Relaxed surfaces of Pd5Se (C2/m)

Miller indices refer to the conventional cell with roughly a = 9.3 Å, b = 4.4 Å, c = 5.5 Å, beta = 122.7°. A slab's termination, or an adsorbate's site, needn't be the most stable one. Unless it was free, the lattice is the bulk crystal's, which may come from another functional.

A (101) slab (60 Pd and 12 Se atoms), relaxed in r2SCAN with the first 36 atoms held:
72
Lattice="8.7707 0 0 0 12.9919 0 0 0 22.8033" pbc="T T F"
Se 6.577 1.965 5.133
Se 2.193 1.377 5.316
Pd 2.199 12.04 5.726
Pd 2.195 9.295 6.045
Pd 4.61 10.819 5.991
Pd 8.554 10.817 5.988
Pd 0.007 2.028 6.122
Pd 4.378 2.03 6.127
Pd 6.579 12.791 6.129
Pd 6.581 8.883 6.214
Se 4.401 6.707 6.465
Se 8.741 6.713 6.455
Pd 6.576 6.434 7.548
Pd 2.184 6.508 7.495
Pd 2.189 2.438 7.577
Pd 6.58 2.453 7.577
Pd 0.018 4.51 7.572
Pd 4.364 4.503 7.579
Pd 0.043 8.783 7.783
Pd 4.345 8.786 7.783
Pd 0.044 12.836 7.77
Pd 4.342 12.841 7.771
Pd 6.581 10.872 8.001
Pd 2.192 10.9 8.076
Pd 0 2.296 9.13
Pd 4.385 2.296 9.13
Pd 2.193 0.338 9.282
Pd 6.578 0.338 9.282
Pd 2.193 4.416 9.342
Pd 6.578 4.416 9.342
Se 0 10.912 9.342
Se 4.385 10.912 9.342
Pd 2.193 8.495 9.402
Pd 6.578 8.495 9.402
Pd 0 6.537 9.553
Pd 4.385 6.537 9.553
Pd 0.007 0.01 10.812
Pd 4.355 0.023 10.808
Se 6.665 6.374 10.789
Pd 6.569 11.028 10.843
Se 2.235 6.488 10.873
Pd 4.428 9.148 10.94
Pd 2.155 10.972 10.941
Pd 2.177 2.272 11.032
Pd 6.571 2.285 11.009
Pd 0.002 4.127 11.04
Pd 4.375 4.178 10.997
Pd 8.719 9.106 11.05
Pd 4.782 6.862 12.189
Pd 8.694 6.618 12.278
Pd 2.298 8.458 12.44
Pd 6.509 4.592 12.536
Pd 2.223 4.656 12.49
Pd 6.518 0.135 12.617
Pd 4.383 2.045 12.61
Pd 8.739 1.971 12.636
Pd 2.19 0.086 12.691
Pd 4.374 11.183 12.848
Pd 8.634 11.216 12.849
Pd 6.38 9.089 12.929
Se 2.1 10.626 13.617
Pd 0.062 8.634 13.991
Se 6.511 11.191 14.047
Pd 2.175 2.452 14.081
Pd 8.717 4.65 14.115
Pd 6.566 2.399 14.156
Pd 4.323 5.235 14.25
Pd 6.752 6.721 14.228
Pd 1.875 6.552 14.339
Pd 4.198 7.973 14.429
Se 4.359 2.979 14.951
Se 0.002 2.503 15.125

A (20-1) slab (20 Pd and 4 Se atoms), relaxed in RPBE with the first 6 atoms held:
24
Lattice="5.4309 0 0 1.7844 8.119 0 0 0 23.0958" pbc="T T F"
Pd 3.514 4.017 11.548
Pd 7.122 8.077 11.548
Pd 5.987 2.689 11.811
Pd 4.164 6.748 11.811
Pd 3.029 1.36 12.075
Pd 1.206 5.42 12.075
Pd 2.985 1.33 7.246
Pd 0.051 0.022 7.623
Pd 0.64 2.814 7.646
Pd 4.355 6.742 7.666
Pd 3.429 4.009 7.783
Se 5.852 7.43 9.481
Pd 4.366 1.936 9.617
Pd 2.544 6.015 9.625
Pd 1.779 0.753 9.689
Se 1.952 3.368 9.655
Pd 5.323 4.876 9.678
Pd 0.903 0.857 13.907
Pd 2.153 3.423 14.037
Pd 4.869 4.182 13.96
Pd 2.927 6.219 14.109
Pd 5.596 7.318 14.085
Se 4.051 1.722 14.339
Se 6.502 5.35 15.331

A (20-1) slab with CO added as an adsorbate (1 C, 1 O, 20 Pd and 4 Se atoms), relaxed in RPBE with the first 13 atoms held:
26
Lattice="5.4309 0 0 1.7844 8.119 0 0 0 23.0958" pbc="T T F"
Se 6.502 5.35 6.514
Se 4.051 1.722 7.506
Pd 2.927 6.219 7.736
Pd 2.153 3.423 7.809
Pd 5.596 7.318 7.761
Pd 0.903 0.857 7.939
Pd 4.869 4.182 7.886
Pd 3.029 1.36 9.771
Pd 1.206 5.42 9.771
Pd 5.987 2.689 10.034
Pd 4.164 6.748 10.034
Pd 3.514 4.017 10.298
Pd 7.122 8.077 10.298
Se 1.895 3.361 12.067
Pd 1.795 0.749 12.157
Pd 4.385 1.957 12.248
Pd 5.288 4.866 12.204
Pd 2.536 6.022 12.23
Se 5.837 7.45 12.385
Pd 3.327 4.018 14.125
Pd 0.038 0.066 14.218
Pd 4.357 6.746 14.192
Pd 0.657 2.898 14.274
Pd 2.949 1.335 14.732
C 2.243 3.026 15.656
O 2.203 3.288 16.815

A (21-1) slab with Pd4Se4 beyond the crystal's formula (34 Pd and 10 Se atoms), relaxed in r2SCAN:
44
Lattice="6.9857 0 0 -2.409 8.5834 0 0 0 28.1486" pbc="T T F"
Se 1.122 8.47 8.4
Se 5.578 4.176 9.107
Pd 4.977 1.682 9.233
Se 0.077 0.228 9.33
Pd 0.507 2.708 9.541
Pd 2.371 0.944 10.176
Pd 3.207 3.625 10.202
Pd 0.83 5.34 10.156
Pd 4.95 6.312 10.34
Pd 2.434 7.697 10.266
Pd 5.849 4.025 11.618
Se 2.82 5.624 11.584
Pd 0.072 7.366 11.694
Pd 0.032 0.179 11.778
Pd 4.371 1.478 11.983
Pd 1.359 2.719 12.11
Pd 3.57 3.855 13.112
Pd 2.391 7.589 13.221
Se 6.257 2.227 13.347
Pd 0.819 5.251 13.279
Pd 5.075 6.354 13.253
Pd 2.247 0.66 13.575
Pd 6.802 0.177 14.573
Se 0.383 7.194 14.802
Pd 4.249 1.832 14.928
Pd 1.565 3.067 14.896
Pd -1.164 4.169 14.87
Pd 3.07 5.566 15.036
Pd -1.704 6.702 16.038
Pd 2.27 7.943 16.166
Pd 2.031 0.658 16.371
Pd -0.417 2.055 16.455
Pd 0.791 5.396 16.531
Se 3.82 3.797 16.564
Pd 1.69 3.109 17.809
Pd 4.206 1.724 17.883
Pd 3.433 5.796 17.946
Pd 5.81 4.08 17.993
Pd 4.269 8.477 17.973
Pd -0.852 6.713 18.607
Se 1.987 0.609 18.818
Pd 1.663 7.739 18.916
Se 1.062 5.245 19.041
Se 5.519 0.951 19.749

A (21-1) slab with Pd2Se4 beyond the crystal's formula (72 Pd and 18 Se atoms), relaxed in r2SCAN:
90
Lattice="8.915 0 0 3.7753 13.4517 0 0 0 26.6077" pbc="T T F"
Se 8.686 2.583 7.424
Se 6.082 8.636 7.819
Se 10.708 8.91 7.759
Pd 8.528 0.31 8.512
Pd 6.536 2.533 8.482
Pd 8.408 8.964 8.515
Pd 10.601 11.287 8.624
Se 8.269 12.658 8.616
Pd 6.522 6.41 8.704
Pd 6.219 11.032 8.671
Pd 1.698 2.313 8.807
Pd 8.747 4.62 8.779
Pd 10.557 6.716 8.754
Se 4.575 4.472 8.904
Pd 3.94 9.382 8.911
Se 4.03 11.799 9.746
Pd 2.492 0.039 9.828
Pd 4.124 6.735 9.951
Pd 6.21 0.255 10.053
Pd 4.265 2.349 10.149
Pd 2.334 4.487 10.069
Pd 6.292 8.832 10.348
Pd 10.561 8.95 10.369
Pd 8.409 11.011 10.411
Pd 8.512 2.225 10.457
Pd 6.491 4.347 10.46
Pd 8.486 6.914 10.496
Pd 10.987 11.431 11.411
Pd 8.999 4.544 11.57
Pd 5.949 11.348 11.731
Pd 4.045 13.408 11.746
Pd 2.085 2.145 11.809
Pd 2.091 6.658 11.81
Pd 3.991 8.847 11.803
Se 6.593 2.066 11.91
Pd 6.173 6.641 11.885
Se 8.489 8.963 11.884
Pd 8.026 13.441 11.861
Pd 4.185 4.644 11.975
Pd 6.408 9.108 13.148
Pd 4.523 2.337 13.191
Pd 8.626 11.167 13.249
Se 2.287 0.012 13.304
Pd 6.744 0.012 13.304
Pd 6.72 4.363 13.35
Se 4.174 6.738 13.304
Pd 8.632 6.738 13.304
Pd 10.544 9.114 13.258
Pd 8.638 2.309 13.358
Pd 3.826 11.139 13.416
Pd 1.941 4.368 13.459
Pd 4.164 8.832 14.633
Pd 0.323 0.035 14.747
Se 8.774 4.514 14.723
Pd 2.175 6.835 14.723
Se 10.671 11.411 14.698
Pd 4.357 4.63 14.805
Pd 6.257 6.818 14.797
Pd 6.264 11.331 14.799
Pd 4.303 0.069 14.861
Pd 2.399 2.128 14.877
Pd 8.265 8.933 15.038
Pd 6.276 2.046 15.197
Pd 8.777 6.562 16.112
Pd 10.773 9.13 16.148
Pd 8.855 2.465 16.196
Pd 6.703 4.526 16.239
Pd 8.751 11.251 16.15
Pd 2.056 4.644 16.26
Pd 6.015 8.99 16.539
Pd 4.084 11.128 16.459
Pd 11.053 13.221 16.555
Pd 4.224 6.742 16.657
Pd 5.857 13.437 16.78
Se 4.319 1.678 16.862
Pd 4.408 4.095 17.696
Se 3.773 9.005 17.704
Pd 8.517 8.856 17.828
Pd 6.651 11.163 17.801
Pd 2.13 2.444 17.936
Pd 6.706 6.761 17.854
Pd 10.741 7.066 17.904
Se 8.995 0.818 17.992
Pd 6.662 2.189 17.984
Pd 8.855 4.513 18.092
Pd 10.727 10.944 18.125
Pd 8.735 13.167 18.095
Se 6.556 4.566 18.849
Se 2.266 4.84 18.788
Se 8.577 10.893 19.183

A (111) slab with H added as an adsorbate (1 H, 40 Pd and 8 Se atoms), relaxed in r2SCAN with the first 24 atoms held:
49
Lattice="-4.326 6.9411 0 -5.8795 -6.9411 0 0 0 23.6192" pbc="T T F"
Pd -7.022 -1.179 6.104
Pd -1.919 -1.179 6.104
Se -8.446 0.875 6.224
Se -3.343 0.875 6.224
Pd -5.334 -3.53 6.339
Pd -4.557 3.411 6.339
Pd -6.192 1.224 7.176
Pd -1.09 1.224 7.176
Pd -4.543 -1.004 7.326
Pd -3.766 5.937 7.326
Pd -7.965 -3.251 7.425
Pd -2.862 -3.251 7.425
Pd -4.539 -5.189 8.496
Pd -3.762 1.752 8.496
Se -5.876 -2.958 8.666
Se -5.099 3.983 8.666
Pd -7.213 -0.726 8.836
Pd -2.11 -0.726 8.836
Pd -3.778 -2.728 9.921
Pd -3.001 4.213 9.921
Pd -9.859 -0.206 10.017
Pd -4.756 -0.206 10.017
Pd -6.43 2.004 9.969
Pd -1.327 2.004 9.969
Pd -6.359 -2.292 11.125
Pd -5.582 4.661 11.121
Se -2.629 0.136 11.206
Se -7.736 0.17 11.192
Pd -4.812 -4.71 11.398
Pd -4.018 2.234 11.383
Pd -8.983 -1.788 12.392
Pd -3.862 -1.793 12.402
Pd -5.68 0.246 12.504
Pd -0.574 0.229 12.532
Pd -7.464 -4.15 12.714
Pd -6.685 2.812 12.71
Pd -8.295 0.719 13.696
Pd -3.216 0.722 13.677
Pd -5.007 -3.741 14.017
Pd -6.81 -1.638 14.038
Pd -4.234 3.206 13.984
Pd -1.74 -1.636 14.17
Se -7.93 -3.556 15.048
Pd -4.391 -1.224 15.005
Pd -5.856 1.157 14.978
Pd -0.807 1.152 15.002
Pd -9.386 -1.256 15.067
Se -7.141 3.273 15.051
H -0.76 -0.593 15.403

A (111) slab with H added as an adsorbate (1 H, 40 Pd and 8 Se atoms), relaxed in r2SCAN with the first 24 atoms held:
49
Lattice="-4.326 6.9411 0 -5.8795 -6.9411 0 0 0 23.6192" pbc="T T F"
Pd -4.356 -1.298 6.002
Pd -3.579 5.643 6.002
Se -7.821 -3.73 6.11
Pd -5.887 1.026 6.091
Pd -0.785 1.026 6.091
Se -7.044 3.211 6.11
Pd -5.002 -3.878 6.977
Pd -6.786 -1.707 7.033
Pd -1.684 -1.707 7.033
Pd -4.225 3.063 6.977
Pd -8.289 0.619 7.435
Pd -3.186 0.619 7.435
Pd -7.417 -4.165 8.496
Pd -3.988 -1.956 8.544
Pd -6.64 2.776 8.496
Pd -3.212 4.985 8.544
Pd -5.662 0.253 8.592
Pd -0.56 0.253 8.592
Pd -4.772 -4.686 9.677
Pd -3.995 2.255 9.677
Se -7.761 0.024 9.847
Se -2.658 0.024 9.847
Pd -6.423 -2.207 10.017
Pd -5.647 4.734 10.017
Pd -9.857 -0.191 11.111
Pd -4.746 -0.189 11.089
Pd -6.433 2.004 11.145
Pd -1.287 2.058 11.143
Pd -3.779 -2.726 11.167
Pd -3.013 4.245 11.172
Pd -2.077 -0.652 12.232
Pd -7.213 -0.616 12.261
Se -5.19 3.844 12.283
Se -5.87 -2.889 12.431
Pd -4.546 -5.188 12.616
Pd -3.69 1.796 12.564
Pd -2.866 -3.256 13.692
Pd -7.946 -3.093 13.66
Pd -4.527 -1.058 13.736
Pd -1.185 1.322 13.93
Pd -9.57 -0.758 13.956
Pd -6.019 1.271 13.997
Pd -4.504 3.555 14.698
Pd -5.364 -3.56 14.781
Se -3.467 0.933 14.876
Se -8.267 1.104 14.914
Pd -6.96 -1.078 15.017
Pd -1.966 -1.111 14.965
H -4.634 5.247 15.255

A (111) slab with H added as an adsorbate (1 H, 40 Pd and 8 Se atoms), relaxed in r2SCAN with the first 24 atoms held:
49
Lattice="-4.326 6.9411 0 -5.8795 -6.9411 0 0 0 23.6192" pbc="T T F"
Pd -4.356 -1.298 6.002
Pd -3.579 5.643 6.002
Se -7.821 -3.73 6.11
Pd -5.887 1.026 6.091
Pd -0.785 1.026 6.091
Se -7.044 3.211 6.11
Pd -5.002 -3.878 6.977
Pd -6.786 -1.707 7.033
Pd -1.684 -1.707 7.033
Pd -4.225 3.063 6.977
Pd -8.289 0.619 7.435
Pd -3.186 0.619 7.435
Pd -7.417 -4.165 8.496
Pd -3.988 -1.956 8.544
Pd -6.64 2.776 8.496
Pd -3.212 4.985 8.544
Pd -5.662 0.253 8.592
Pd -0.56 0.253 8.592
Pd -4.772 -4.686 9.677
Pd -3.995 2.255 9.677
Se -7.761 0.024 9.847
Se -2.658 0.024 9.847
Pd -6.423 -2.207 10.017
Pd -5.647 4.734 10.017
Pd -9.855 -0.193 11.088
Pd -4.756 -0.198 11.101
Pd -6.422 2.028 11.124
Pd -3.801 -2.71 11.181
Pd -1.32 2.014 11.17
Pd -2.994 4.218 11.165
Pd -7.187 -0.685 12.232
Se -5.961 -3.042 12.339
Pd -2.104 -0.614 12.258
Se -5.118 3.953 12.353
Pd -4.483 -5.169 12.58
Pd -3.799 1.763 12.619
Pd -2.844 -3.121 13.648
Pd -7.983 -3.307 13.706
Pd -3.785 5.804 13.697
Pd -4.478 -0.801 13.862
Pd -6.293 1.282 13.92
Pd -0.928 1.234 14.011
Pd -5.317 -3.335 14.658
Se -8.56 0.805 14.836
Pd -7.027 -1.157 14.918
Se -3.194 0.995 14.921
Pd -4.574 3.273 14.855
Pd -1.835 -1.176 15.088
H -5.31 4.48 15.811

A (111) slab with CO added as an adsorbate (1 C, 1 O, 40 Pd and 8 Se atoms), relaxed in r2SCAN with the first 24 atoms held:
50
Lattice="-4.326 6.9411 0 -5.8795 -6.9411 0 0 0 23.6192" pbc="T T F"
Pd -7.022 -1.179 6.104
Pd -1.919 -1.179 6.104
Se -8.446 0.875 6.224
Se -3.343 0.875 6.224
Pd -5.334 -3.53 6.339
Pd -4.557 3.411 6.339
Pd -6.192 1.224 7.176
Pd -1.09 1.224 7.176
Pd -4.543 -1.004 7.326
Pd -3.766 5.937 7.326
Pd -7.965 -3.251 7.425
Pd -2.862 -3.251 7.425
Pd -4.539 -5.189 8.496
Pd -3.762 1.752 8.496
Se -5.876 -2.958 8.666
Se -5.099 3.983 8.666
Pd -7.213 -0.726 8.836
Pd -2.11 -0.726 8.836
Pd -3.778 -2.728 9.921
Pd -3.001 4.213 9.921
Pd -9.859 -0.206 10.017
Pd -4.756 -0.206 10.017
Pd -6.43 2.004 9.969
Pd -1.327 2.004 9.969
Pd -6.359 -2.303 11.126
Pd -5.576 4.66 11.128
Se -2.628 0.139 11.203
Se -7.744 0.167 11.214
Pd -4.818 -4.708 11.398
Pd -4.009 2.231 11.393
Pd -8.974 -1.795 12.413
Pd -3.874 -1.786 12.393
Pd -5.68 0.238 12.504
Pd -0.584 0.224 12.534
Pd -7.449 -4.159 12.742
Pd -6.687 2.794 12.686
Pd -8.304 0.719 13.674
Pd -3.191 0.729 13.696
Pd -4.981 -3.707 14.012
Pd -4.254 3.225 13.969
Pd -1.755 -1.654 14.103
Pd -6.817 -1.632 14.059
Pd -4.386 -1.208 15.013
Pd -5.849 1.162 14.97
Se -7.108 3.291 15.033
Se -7.963 -3.536 15.057
Pd -0.755 1.2 15.053
Pd -3.62 5.748 15.102
C -5.867 -6.91 16.463
O -5.876 -6.853 17.624

A (111) slab with CO added as an adsorbate (1 C, 1 O, 40 Pd and 8 Se atoms), relaxed in r2SCAN with the first 24 atoms held:
50
Lattice="-4.326 6.9411 0 -5.8795 -6.9411 0 0 0 23.6192" pbc="T T F"
Pd -7.022 -1.179 6.104
Pd -1.919 -1.179 6.104
Se -8.446 0.875 6.224
Se -3.343 0.875 6.224
Pd -5.334 -3.53 6.339
Pd -4.557 3.411 6.339
Pd -6.192 1.224 7.176
Pd -1.09 1.224 7.176
Pd -4.543 -1.004 7.326
Pd -3.766 5.937 7.326
Pd -7.965 -3.251 7.425
Pd -2.862 -3.251 7.425
Pd -4.539 -5.189 8.496
Pd -3.762 1.752 8.496
Se -5.876 -2.958 8.666
Se -5.099 3.983 8.666
Pd -7.213 -0.726 8.836
Pd -2.11 -0.726 8.836
Pd -3.778 -2.728 9.921
Pd -3.001 4.213 9.921
Pd -9.859 -0.206 10.017
Pd -4.756 -0.206 10.017
Pd -6.43 2.004 9.969
Pd -1.327 2.004 9.969
Pd -6.349 -2.301 11.131
Pd -5.578 4.658 11.113
Se -2.634 0.131 11.21
Se -7.741 0.164 11.197
Pd -4.815 -4.713 11.396
Pd -4.017 2.237 11.383
Pd -8.979 -1.791 12.397
Pd -3.832 -1.783 12.411
Pd -5.682 0.244 12.491
Pd -0.585 0.212 12.532
Pd -7.463 -4.16 12.723
Pd -6.682 2.818 12.709
Pd -8.298 0.729 13.675
Pd -3.237 0.73 13.678
Pd -5.019 -3.725 14.008
Pd -6.821 -1.624 14.039
Pd -4.251 3.22 13.974
Pd -1.76 -1.611 14.292
Se -7.943 -3.541 15.047
Pd -4.41 -1.223 15.02
Pd -5.854 1.129 14.974
Pd -0.807 1.128 15.021
Pd -9.397 -1.234 15.106
Se -7.163 3.21 15.052
C -0.887 -0.656 15.999
O -1.245 -0.801 17.112

A (111) slab with CO added as an adsorbate (1 C, 1 O, 40 Pd and 8 Se atoms), relaxed in r2SCAN with the first 24 atoms held:
50
Lattice="-4.326 6.9411 0 -5.8795 -6.9411 0 0 0 23.6192" pbc="T T F"
Pd -4.356 -1.298 6.002
Pd -3.579 5.643 6.002
Se -7.821 -3.73 6.11
Pd -5.887 1.026 6.091
Pd -0.785 1.026 6.091
Se -7.044 3.211 6.11
Pd -5.002 -3.878 6.977
Pd -6.786 -1.707 7.033
Pd -1.684 -1.707 7.033
Pd -4.225 3.063 6.977
Pd -8.289 0.619 7.435
Pd -3.186 0.619 7.435
Pd -7.417 -4.165 8.496
Pd -3.988 -1.956 8.544
Pd -6.64 2.776 8.496
Pd -3.212 4.985 8.544
Pd -5.662 0.253 8.592
Pd -0.56 0.253 8.592
Pd -4.772 -4.686 9.677
Pd -3.995 2.255 9.677
Se -7.761 0.024 9.847
Se -2.658 0.024 9.847
Pd -6.423 -2.207 10.017
Pd -5.647 4.734 10.017
Pd -9.851 -0.209 11.086
Pd -4.742 -0.198 11.115
Pd -6.428 2.016 11.12
Pd -3.815 -2.716 11.192
Pd -1.334 1.98 11.177
Pd -2.98 4.204 11.18
Pd -7.168 -0.703 12.233
Se -5.981 -3.062 12.327
Pd -2.094 -0.636 12.282
Se -5.138 3.935 12.284
Pd -4.474 -5.196 12.585
Pd -3.835 1.774 12.662
Pd -2.828 -3.152 13.639
Pd -7.983 -3.368 13.745
Pd -3.763 5.749 13.675
Pd -4.439 -0.815 13.881
Pd -6.284 1.253 13.93
Pd -0.898 1.169 14.038
Pd -5.306 -3.355 14.636
Se -8.56 0.761 14.827
Pd -7.016 -1.192 14.911
Se -3.167 0.984 14.941
Pd -4.597 3.254 14.961
Pd -1.788 -1.255 15.167
C -5.259 4.415 16.427
O -5.194 4.414 17.587

A (101) slab with H added as an adsorbate (1 H, 60 Pd and 12 Se atoms), relaxed in r2SCAN with the first 36 atoms held:
73
Lattice="8.7707 0 0 0 12.9919 0 0 0 22.8033" pbc="T T F"
Se 6.577 1.965 5.133
Se 2.193 1.377 5.316
Pd 2.199 12.04 5.726
Pd 2.195 9.295 6.045
Pd 4.61 10.819 5.991
Pd 8.554 10.817 5.988
Pd 0.007 2.028 6.122
Pd 4.378 2.03 6.127
Pd 6.579 12.791 6.129
Pd 6.581 8.883 6.214
Se 4.401 6.707 6.465
Se 8.741 6.713 6.455
Pd 6.576 6.434 7.548
Pd 2.184 6.508 7.495
Pd 2.189 2.438 7.577
Pd 6.58 2.453 7.577
Pd 0.018 4.51 7.572
Pd 4.364 4.503 7.579
Pd 0.043 8.783 7.783
Pd 4.345 8.786 7.783
Pd 0.044 12.836 7.77
Pd 4.342 12.841 7.771
Pd 6.581 10.872 8.001
Pd 2.192 10.9 8.076
Pd 0 2.296 9.13
Pd 4.385 2.296 9.13
Pd 2.193 0.338 9.282
Pd 6.578 0.338 9.282
Pd 2.193 4.416 9.342
Pd 6.578 4.416 9.342
Se 0 10.912 9.342
Se 4.385 10.912 9.342
Pd 2.193 8.495 9.402
Pd 6.578 8.495 9.402
Pd 0 6.537 9.553
Pd 4.385 6.537 9.553
Pd 0.01 0.004 10.806
Pd 4.353 0.012 10.815
Se 6.653 6.38 10.803
Se 2.239 6.459 10.832
Pd 6.559 11.034 10.843
Pd 4.424 9.136 10.942
Pd 2.161 10.971 10.937
Pd 2.177 2.274 11.032
Pd 6.572 2.288 11.013
Pd 4.381 4.17 10.995
Pd 8.699 9.116 11.031
Pd 0.001 4.13 11.051
Pd 4.716 6.818 12.2
Pd 8.672 6.645 12.29
Pd 2.254 8.422 12.371
Pd 6.513 4.613 12.545
Pd 2.236 4.671 12.492
Pd 6.521 0.127 12.62
Pd 4.382 2.038 12.605
Pd 8.74 1.958 12.632
Pd 2.194 0.078 12.689
Pd 6.428 9.062 12.861
Pd 4.357 11.157 12.863
Pd 8.682 11.236 12.857
Se 2.114 10.514 13.666
Pd 0.09 8.667 14.01
Se 6.529 11.153 14.006
Pd 6.562 2.413 14.14
Pd 2.176 2.459 14.065
Pd 8.737 4.665 14.119
Pd 4.329 5.274 14.35
Pd 1.882 6.578 14.329
Pd 6.756 6.743 14.268
Pd 4.19 8.15 14.37
Se 4.354 2.976 14.943
H 5.152 6.901 15.035
Se 0 2.501 15.101

A (101) slab with H added as an adsorbate (1 H, 60 Pd and 12 Se atoms), relaxed in r2SCAN with the first 36 atoms held:
73
Lattice="8.7707 0 0 0 12.9919 0 0 0 22.8033" pbc="T T F"
Se 6.577 1.965 5.133
Se 2.193 1.377 5.316
Pd 2.199 12.04 5.726
Pd 2.195 9.295 6.045
Pd 4.61 10.819 5.991
Pd 8.554 10.817 5.988
Pd 0.007 2.028 6.122
Pd 4.378 2.03 6.127
Pd 6.579 12.791 6.129
Pd 6.581 8.883 6.214
Se 4.401 6.707 6.465
Se 8.741 6.713 6.455
Pd 6.576 6.434 7.548
Pd 2.184 6.508 7.495
Pd 2.189 2.438 7.577
Pd 6.58 2.453 7.577
Pd 0.018 4.51 7.572
Pd 4.364 4.503 7.579
Pd 0.043 8.783 7.783
Pd 4.345 8.786 7.783
Pd 0.044 12.836 7.77
Pd 4.342 12.841 7.771
Pd 6.581 10.872 8.001
Pd 2.192 10.9 8.076
Pd 0 2.296 9.13
Pd 4.385 2.296 9.13
Pd 2.193 0.338 9.282
Pd 6.578 0.338 9.282
Pd 2.193 4.416 9.342
Pd 6.578 4.416 9.342
Se 0 10.912 9.342
Se 4.385 10.912 9.342
Pd 2.193 8.495 9.402
Pd 6.578 8.495 9.402
Pd 0 6.537 9.553
Pd 4.385 6.537 9.553
Pd 0.008 0.012 10.808
Pd 4.354 0.011 10.822
Se 6.64 6.378 10.781
Pd 6.564 11.037 10.838
Se 2.213 6.482 10.865
Pd 4.429 9.128 10.931
Pd 2.168 10.974 10.936
Pd 2.181 2.268 11.034
Pd 6.573 2.282 11.014
Pd 0.003 4.131 11.043
Pd 4.37 4.177 10.993
Pd 8.727 9.113 11.034
Pd 4.745 6.825 12.206
Pd 8.671 6.653 12.28
Pd 2.283 8.454 12.419
Pd 6.506 4.596 12.529
Pd 2.22 4.662 12.495
Pd 6.515 0.122 12.628
Pd 8.744 1.964 12.635
Pd 4.386 2.054 12.609
Pd 2.199 0.076 12.697
Pd 6.456 9.053 12.84
Pd 8.655 11.234 12.842
Pd 4.372 11.121 12.857
Se 2.099 10.601 13.648
Pd 0.089 8.674 14.017
Se 6.522 11.135 14.016
Pd 6.567 2.401 14.148
Pd 2.18 2.452 14.078
Pd 8.709 4.655 14.103
Pd 6.768 6.73 14.229
Pd 4.358 5.21 14.291
Pd 1.867 6.563 14.352
Pd 4.251 8.149 14.376
Se 4.364 2.929 14.974
H 3.522 6.743 15.017
Se 0.005 2.505 15.111

A (101) slab with CO added as an adsorbate (1 C, 1 O, 60 Pd and 12 Se atoms), relaxed in r2SCAN with the first 36 atoms held:
74
Lattice="8.7707 0 0 0 12.9919 0 0 0 22.8033" pbc="T T F"
Se 6.577 1.965 5.133
Se 2.193 1.377 5.316
Pd 2.199 12.04 5.726
Pd 2.195 9.295 6.045
Pd 4.61 10.819 5.991
Pd 8.554 10.817 5.988
Pd 0.007 2.028 6.122
Pd 4.378 2.03 6.127
Pd 6.579 12.791 6.129
Pd 6.581 8.883 6.214
Se 4.401 6.707 6.465
Se 8.741 6.713 6.455
Pd 6.576 6.434 7.548
Pd 2.184 6.508 7.495
Pd 2.189 2.438 7.577
Pd 6.58 2.453 7.577
Pd 0.018 4.51 7.572
Pd 4.364 4.503 7.579
Pd 0.043 8.783 7.783
Pd 4.345 8.786 7.783
Pd 0.044 12.836 7.77
Pd 4.342 12.841 7.771
Pd 6.581 10.872 8.001
Pd 2.192 10.9 8.076
Pd 0 2.296 9.13
Pd 4.385 2.296 9.13
Pd 2.193 0.338 9.282
Pd 6.578 0.338 9.282
Pd 2.193 4.416 9.342
Pd 6.578 4.416 9.342
Se 0 10.912 9.342
Se 4.385 10.912 9.342
Pd 2.193 8.495 9.402
Pd 6.578 8.495 9.402
Pd 0 6.537 9.553
Pd 4.385 6.537 9.553
Pd 0.013 0.005 10.799
Pd 4.355 0.009 10.813
Se 6.648 6.385 10.811
Se 2.247 6.455 10.816
Pd 6.559 11.03 10.837
Pd 4.417 9.126 10.938
Pd 2.165 10.968 10.942
Pd 2.184 2.279 11.031
Pd 6.581 2.284 11.009
Pd 4.38 4.164 10.992
Pd 8.702 9.114 11.029
Pd 0.001 4.134 11.051
Pd 4.682 6.788 12.206
Pd 8.634 6.644 12.311
Pd 2.248 8.404 12.375
Pd 6.511 4.6 12.534
Pd 2.236 4.685 12.485
Pd 6.526 0.119 12.614
Pd 8.752 1.948 12.63
Pd 4.393 2.032 12.604
Pd 2.204 0.084 12.685
Pd 6.428 9.051 12.828
Pd 8.701 11.247 12.849
Pd 4.367 11.151 12.859
Se 2.128 10.503 13.659
Pd 0.077 8.684 14.002
Se 6.548 11.134 13.991
Pd 6.574 2.412 14.133
Pd 2.192 2.478 14.056
Pd 8.73 4.624 14.11
Pd 1.833 6.568 14.334
Pd 6.721 6.731 14.304
Pd 4.316 5.281 14.401
Pd 4.181 8.143 14.39
Se 4.369 2.934 14.968
Se 0.014 2.458 15.092
C 5.162 6.844 15.575
O 5.165 6.855 16.754
